Relaxed surfaces of BaZnO2 (Cmcm)

Miller indices refer to the conventional cell with roughly a = 3.5 Å, b = 11.7 Å, c = 6.0 Å. A slab's termination, or an adsorbate's site, needn't be the most stable one. Unless it was free, the lattice is the bulk crystal's, which may come from another functional.

A (010) slab (8 Ba, 16 O and 8 Zn atoms), relaxed in r2SCAN:
32
Lattice="3.4778 5.9449 0 -3.4778 5.9449 0 0 0 26.3725" pbc="T T F"
O -0.001 4.581 8.085
O -0.001 10.55 8.066
Ba -0.005 1.36 8.805
Zn -1.747 4.399 8.795
Zn 1.746 4.397 8.794
Ba -0.005 7.278 8.808
O -1.736 8.803 10.138
O 1.728 8.805 10.138
O -1.741 5.932 10.25
O 1.737 5.931 10.248
Ba -0.003 4.389 11.633
Zn -1.74 7.401 11.569
Zn 1.734 7.401 11.568
Ba -0.005 10.333 11.639
O -0.004 1.53 12.508
O -0.003 7.471 12.514
O -1.743 4.428 13.877
O 1.736 4.429 13.88
Zn -0.005 4.494 14.824
Ba -1.741 7.504 14.762
Ba 1.738 7.504 14.761
Zn -0.002 10.438 14.827
O -0.002 0.017 16.148
O -0.006 5.962 16.147
O -0.005 3.089 16.25
O 0 9.033 16.25
Zn -0.004 1.552 17.605
Ba -1.743 4.605 17.587
Ba 1.734 4.595 17.587
Zn 0 7.496 17.603
O -1.741 7.313 18.319
O 1.737 7.303 18.321

A (010) slab (8 Ba, 16 O and 8 Zn atoms), relaxed in r2SCAN:
32
Lattice="3.4778 5.9449 0 -3.4778 5.9449 0 0 0 26.3725" pbc="T T F"
O -0.004 4.627 6.866
O -0.004 10.566 6.872
Ba -0.003 1.277 7.559
Zn -1.741 4.351 7.571
Zn 1.733 4.351 7.571
Ba -0.003 7.225 7.562
O -1.744 8.75 8.864
O 1.738 8.75 8.865
O -1.742 5.886 9.035
O 1.734 5.886 9.036
Zn -1.744 7.37 10.317
Zn 1.737 7.37 10.318
Ba -0.003 4.345 10.396
Ba -0.003 10.289 10.395
O -0.004 1.536 11.284
O -0.004 7.483 11.283
O -1.741 4.413 12.595
O 1.737 4.414 12.593
Ba -1.741 7.55 13.483
Ba 1.737 7.551 13.484
Zn -0.001 4.525 13.562
Zn -0.004 10.47 13.561
O -0.002 0.064 14.844
O -0.002 6.009 14.844
O -0.001 3.145 15.015
O -0.004 9.089 15.014
Zn 0 1.598 16.308
Ba -1.741 4.668 16.318
Ba 1.737 4.673 16.32
Zn -0.004 7.544 16.308
O -1.741 7.269 17.012
O 1.737 7.276 17.007

A (010) slab with H2O added as an adsorbate (8 Ba, 2 H, 17 O and 8 Zn atoms), relaxed in r2SCAN with the first 10 atoms held:
35
Lattice="3.4778 5.9449 0 -3.4778 5.9449 0 0 0 26.3725" pbc="T T F"
O -0.004 4.627 6.866
O -0.004 10.566 6.872
Ba -0.003 1.277 7.559
Zn -1.741 4.351 7.571
Zn 1.733 4.351 7.571
Ba -0.003 7.225 7.562
O -1.744 8.75 8.864
O 1.738 8.75 8.865
O -1.742 5.886 9.035
O 1.734 5.886 9.036
Zn -1.742 7.374 10.31
Zn 1.74 7.375 10.319
Ba -0.007 4.352 10.425
Ba -0.007 10.287 10.401
O 0 1.524 11.264
O -0.003 7.473 11.257
O 1.724 4.442 12.68
O -1.738 4.491 12.661
Ba -1.747 7.392 13.462
Ba 1.739 7.371 13.506
Zn 0.001 10.376 13.618
Zn -0.02 4.412 13.663
O -0.049 2.905 14.933
O 0.033 8.908 14.942
O 0.016 5.874 15.044
O -0.001 11.828 14.968
Zn 0.046 1.38 16.33
Zn -0.062 7.429 16.261
Ba 1.73 4.235 16.441
Ba -1.79 4.553 16.486
O -1.722 7.565 17.138
O 1.708 7.691 17.162
H 1.842 7.106 17.924
O -0.255 11.412 18.067
H -3.243 5.926 18.755

A (010) slab with H2O added as an adsorbate (8 Ba, 2 H, 17 O and 8 Zn atoms), relaxed in r2SCAN with the first 10 atoms held:
35
Lattice="3.4778 5.9449 0 -3.4778 5.9449 0 0 0 26.3725" pbc="T T F"
O -0.004 4.627 6.866
O -0.004 10.566 6.872
Ba -0.003 1.277 7.559
Zn -1.741 4.351 7.571
Zn 1.733 4.351 7.571
Ba -0.003 7.225 7.562
O -1.744 8.75 8.864
O 1.738 8.75 8.865
O -1.742 5.886 9.035
O 1.734 5.886 9.036
Zn -1.744 7.369 10.322
Zn 1.737 7.369 10.322
Ba -0.004 4.34 10.401
Ba -0.004 10.29 10.402
O -0.004 1.529 11.27
O -0.004 7.473 11.268
O -1.743 4.428 12.645
O 1.737 4.426 12.649
Ba -1.731 7.487 13.509
Ba 1.725 7.482 13.506
Zn -0.005 4.492 13.601
Zn -0.001 10.416 13.61
O -0.001 0.008 14.895
O -0.007 3.057 14.974
O -0.006 5.943 14.958
O 0.004 9.009 15.039
Zn -0.008 1.489 16.233
Ba -1.719 4.544 16.414
Ba 1.712 4.529 16.41
Zn 0 7.471 16.393
O 1.759 7.34 17.126
O -1.767 7.393 17.118
H -0.781 2.484 18.218
H 0.742 2.495 18.219
O -0.025 3.115 18.378

A (010) slab with H2O added as an adsorbate (8 Ba, 2 H, 17 O and 8 Zn atoms), relaxed in r2SCAN with the first 10 atoms held:
35
Lattice="3.4778 5.9449 0 -3.4778 5.9449 0 0 0 26.3725" pbc="T T F"
O -0.004 4.627 6.866
O -0.004 10.566 6.872
Ba -0.003 1.277 7.559
Zn -1.741 4.351 7.571
Zn 1.733 4.351 7.571
Ba -0.003 7.225 7.562
O -1.744 8.75 8.864
O 1.738 8.75 8.865
O -1.742 5.886 9.035
O 1.734 5.886 9.036
Zn -1.744 7.375 10.303
Zn 1.736 7.376 10.306
Ba -0.004 4.355 10.427
Ba -0.003 10.294 10.408
O -0.004 1.517 11.278
O -0.005 7.47 11.271
O 1.725 4.417 12.629
O -1.733 4.495 12.619
Ba -1.75 7.393 13.438
Ba 1.736 7.371 13.46
Zn -0.011 4.404 13.643
Zn -0.001 10.373 13.593
O -0.058 2.899 14.906
O 0.042 8.907 14.909
O -0.024 11.817 14.933
O 0.042 5.859 15.018
Zn -0.04 7.417 16.22
Zn 0.031 1.36 16.298
Ba 1.734 4.217 16.426
Ba -1.784 4.546 16.43
O -1.714 7.547 17.067
O 1.702 7.753 17.149
H 1.825 7.166 17.909
O 3.204 5.536 18.006
H -3.238 6.012 18.664

A (010) slab (8 Ba, 16 O and 8 Zn atoms), relaxed in r2SCAN with the first 10 atoms held:
32
Lattice="3.4778 5.9449 0 -3.4778 5.9449 0 0 0 26.3725" pbc="T T F"
O -0.004 4.627 6.866
O -0.004 10.566 6.872
Ba -0.003 1.277 7.559
Zn -1.741 4.351 7.571
Zn 1.733 4.351 7.571
Ba -0.003 7.225 7.562
O -1.744 8.75 8.864
O 1.738 8.75 8.865
O -1.742 5.886 9.035
O 1.734 5.886 9.036
Zn -1.743 7.373 10.316
Zn 1.736 7.373 10.317
Ba -0.004 4.349 10.4
Ba -0.004 10.294 10.398
O -0.004 1.518 11.287
O -0.004 7.464 11.285
O -1.742 4.488 12.593
O 1.735 4.488 12.592
Ba -1.743 7.329 13.485
Ba 1.735 7.329 13.484
Zn -0.003 4.406 13.564
Zn -0.003 10.351 13.564
O -0.005 2.923 14.851
O -0.004 8.868 14.852
O -0.002 5.787 15.009
O -0.004 11.732 15.009
Zn -0.005 1.386 16.31
Ba -1.742 4.263 16.323
Ba 1.735 4.259 16.321
Zn -0.002 7.331 16.309
O -1.743 7.589 17.009
O 1.735 7.593 17.013
